Relaxed point defects in CaMgSeS (R3m)

Each is one defect in a periodic cell, named by the atoms that it adds and removes. Nearby atoms may have rearranged, and its site needn't be the most stable one. Unless it was free, the lattice is the bulk crystal's, which may come from another functional.

One Mg vacancy (Ca24Mg23S24Se24, charge -2), relaxed in r2SCAN+rVV10:
95
Lattice="3.9305 -11.3463 -6.4207 7.861 -9.0771 6.4207 -9.8262 -10.2117 0" pbc="T T T"
Ca -5.87 -21.544 -6.399
Se -3.92 -20.415 -4.589
Se -1.97 -17.005 -4.605
Se 1.964 -17.009 -4.612
Se -0.002 -13.618 -4.62
Se 3.916 -13.624 -4.604
Se 1.952 -10.22 -4.604
Mg -0.01 -22.695 -3.07
Mg -1.976 -19.282 -3.079
Mg 1.966 -19.279 -3.086
Mg -3.929 -15.893 -3.088
Mg 0.005 -15.878 -3.109
Mg 3.918 -15.879 -3.084
Mg 7.845 -15.898 -3.087
Mg -1.955 -12.483 -3.11
Mg 1.961 -12.483 -3.092
Mg 5.875 -12.488 -3.069
Mg -0.001 -9.091 -3.086
Mg 3.914 -9.087 -3.071
Mg 1.95 -5.682 -3.092
S -0.001 -24.969 -1.657
S -1.982 -21.553 -1.659
S 1.931 -21.554 -1.659
S -3.929 -18.161 -1.66
S -0.01 -18.154 -1.663
S 3.907 -18.135 -1.665
S 7.858 -18.141 -1.664
S -1.97 -14.754 -1.667
S 5.884 -14.753 -1.66
S -5.899 -14.749 -1.658
S 1.959 -14.746 -1.669
S -3.927 -11.357 -1.664
S 0.002 -11.353 -1.669
S 3.924 -11.348 -1.667
S -1.958 -7.973 -1.665
S 1.959 -7.95 -1.662
S 0.012 -4.551 -1.664
S 5.764 -21.483 -1.613
Ca 5.939 -23.804 -0.097
Ca 7.86 -20.473 -0.095
Ca -2.009 -3.383 -0.095
Ca 3.947 -27.222 -0.001
Ca 1.973 -23.823 0.004
Ca -0.02 -20.432 0.008
Ca 3.898 -20.41 0.02
Ca -1.977 -17.021 0.012
Ca 1.954 -17.007 0.001
Ca 5.891 -17.029 -0.002
Ca 9.822 -17.036 0.007
Ca -3.932 -13.62 0.014
Ca -0.005 -13.617 0.018
Ca 7.855 -13.621 0.019
Ca -5.896 -10.222 0.004
Ca -1.959 -10.228 0.002
Ca -3.931 -6.844 0.019
Ca -0.01 -6.809 -0.002
Ca 3.925 -6.811 0.019
Ca 1.948 -3.404 0.007
Ca 3.923 -13.583 0.075
Ca 1.991 -10.234 0.075
Ca 5.856 -10.235 0.08
Se 1.964 -26.103 1.817
Se 0.012 -22.694 1.822
Se 3.941 -22.709 1.815
Se -1.953 -19.28 1.81
Se 1.947 -19.282 1.824
Se 5.906 -19.298 1.807
Se -3.924 -15.877 1.828
Se -0.003 -15.901 1.822
Se 3.927 -15.915 1.807
Se 7.856 -15.907 1.821
Se -5.908 -12.485 1.824
Se -1.985 -12.473 1.827
Se 1.906 -12.513 1.785
Se 5.943 -12.517 1.787
Se -3.935 -9.097 1.828
Se -0.029 -9.066 1.807
Se 3.923 -9.019 1.787
Se 1.943 -5.668 1.82
Mg 1.966 -21.569 3.328
Mg -0.008 -18.155 3.348
Mg 3.942 -18.159 3.331
Mg -1.958 -14.749 3.332
Mg 2.015 -14.687 3.327
Mg 5.841 -14.692 3.326
Mg 0.079 -11.334 3.33
Mg 7.776 -11.341 3.328
Mg 1.988 -8.019 3.325
Mg 5.86 -8.022 3.33
S 0.024 -20.433 4.761
S -1.951 -16.996 4.763
S 1.958 -17.049 4.758
S 3.93 -13.767 4.807
S -0.012 -13.62 4.76
S 6.023 -10.141 4.809
